Relaxed crystal structures

VPd3S (Cc), relaxed in r2SCAN:
{"group": "Cc", "cell": {"a": 7.226, "b": 7.344, "c": 5.615, "beta": 92.79}, "sites": [["V", "4a", 0.294, 0.6996, 0.155], ["Pd", "4a", 0.7031, 0.8295, 0.1534], ["Pd", "4a", 0.9275, 0.4519, 0.8219], ["Pd", "4a", 0.0503, 0.0536, 0.8564], ["S", "4a", -0.0057, 0.7457, -0.0077]]}

Co2Pd5AlS2 (I4/mmm), relaxed in r2SCAN:
{"group": "I4/mmm", "cell": {"a": 3.879, "c": 18.694}, "sites": [["Al", "2a", 0, 0, 0], ["Pd", "2b", 0, 0, 0.5], ["Pd", "8g", 0, 0.5, 0.1032], ["Co", "4d", 0, 0.5, 0.25], ["S", "4e", 0, 0, 0.3097]]}

CoPd7S2 (P1), relaxed in r2SCAN:
{"group": "P1", "cell": {"a": 5.107, "b": 5.135, "c": 5.585, "alpha": 90.71, "beta": 90.41, "gamma": 90.35}, "sites": [["Co", "1a", 0.352, 0.238, 0.165], ["Pd", "1a", 0.6519, 0.784, 0.1401], ["Pd", "1a", 0.2315, 0.6232, 0.8369], ["Pd", "1a", 0.7523, 0.3318, 0.8525], ["Pd", "1a", 0.1615, 0.7248, 0.3284], ["Pd", "1a", 0.8599, 0.2638, 0.3402], ["Pd", "1a", 0.2707, 0.1269, 0.6601], ["Pd", "1a", 0.7378, 0.8314, 0.6406], ["S", "1a", 0.0202, -0.002, -0.0002], ["S", "1a", 0.4957, 0.48, 0.4955]]}

CoPd5ZnS2 (I-4m2), relaxed in r2SCAN:
{"group": "I-4m2", "cell": {"a": 3.904, "c": 18.046}, "sites": [["Zn", "2a", 0, 0, 0], ["Pd", "2b", 0, 0, 0.5], ["Pd", "4f", 0, 0.5, 0.104], ["Pd", "4f", 0, 0.5, 0.8887], ["Co", "2c", 0, 0.5, 0.25], ["S", "4e", 0, 0, 0.3111]]}

Co2Pd11In3S2 (I4/mmm), relaxed in r2SCAN:
{"group": "I4/mmm", "cell": {"a": 3.948, "c": 35.258}, "sites": [["In", "2a", 0, 0, 0], ["Pd", "2b", 0, 0, 0.5], ["Pd", "8g", 0, 0.5, 0.0579], ["In", "4e", 0, 0, 0.1148], ["Pd", "4e", 0, 0, 0.3838], ["Pd", "8g", 0, 0.5, 0.1737], ["Co", "4d", 0, 0.5, 0.25], ["S", "4e", 0, 0, 0.2813]]}

CoPd5ZnS2 (I-4m2), relaxed in PBEsol:
{"group": "I-4m2", "cell": {"a": 3.838, "c": 17.81}, "sites": [["Zn", "2a", 0, 0, 0], ["Pd", "2b", 0, 0, 0.5], ["Pd", "4f", 0, 0.5, 0.1071], ["Pd", "4f", 0, 0.5, 0.8857], ["Co", "2c", 0, 0.5, 0.25], ["S", "4e", 0, 0, 0.3069]]}

CoPd3S (R-3c), relaxed in r2SCAN:
{"group": "R-3c", "cell": {"a": 7.408, "c": 8.914}, "sites": [["Co", "6a", 0, 0, 0.25], ["Pd", "18e", 0.3641, 0, 0.25], ["S", "6b", 0, 0, 0]]}

CoPd3S (R-3c), relaxed in PBEsol:
{"group": "R-3c", "cell": {"a": 7.356, "c": 8.54}, "sites": [["Co", "6a", 0, 0, 0.25], ["Pd", "18e", 0.3544, 0, 0.25], ["S", "6b", 0, 0, 0]]}

NiPd3S (R-3c), relaxed in r2SCAN:
{"group": "R-3c", "cell": {"a": 7.428, "c": 8.612}, "sites": [["Ni", "6a", 0, 0, 0.25], ["Pd", "18e", 0.3604, 0, 0.25], ["S", "6b", 0, 0, 0]]}
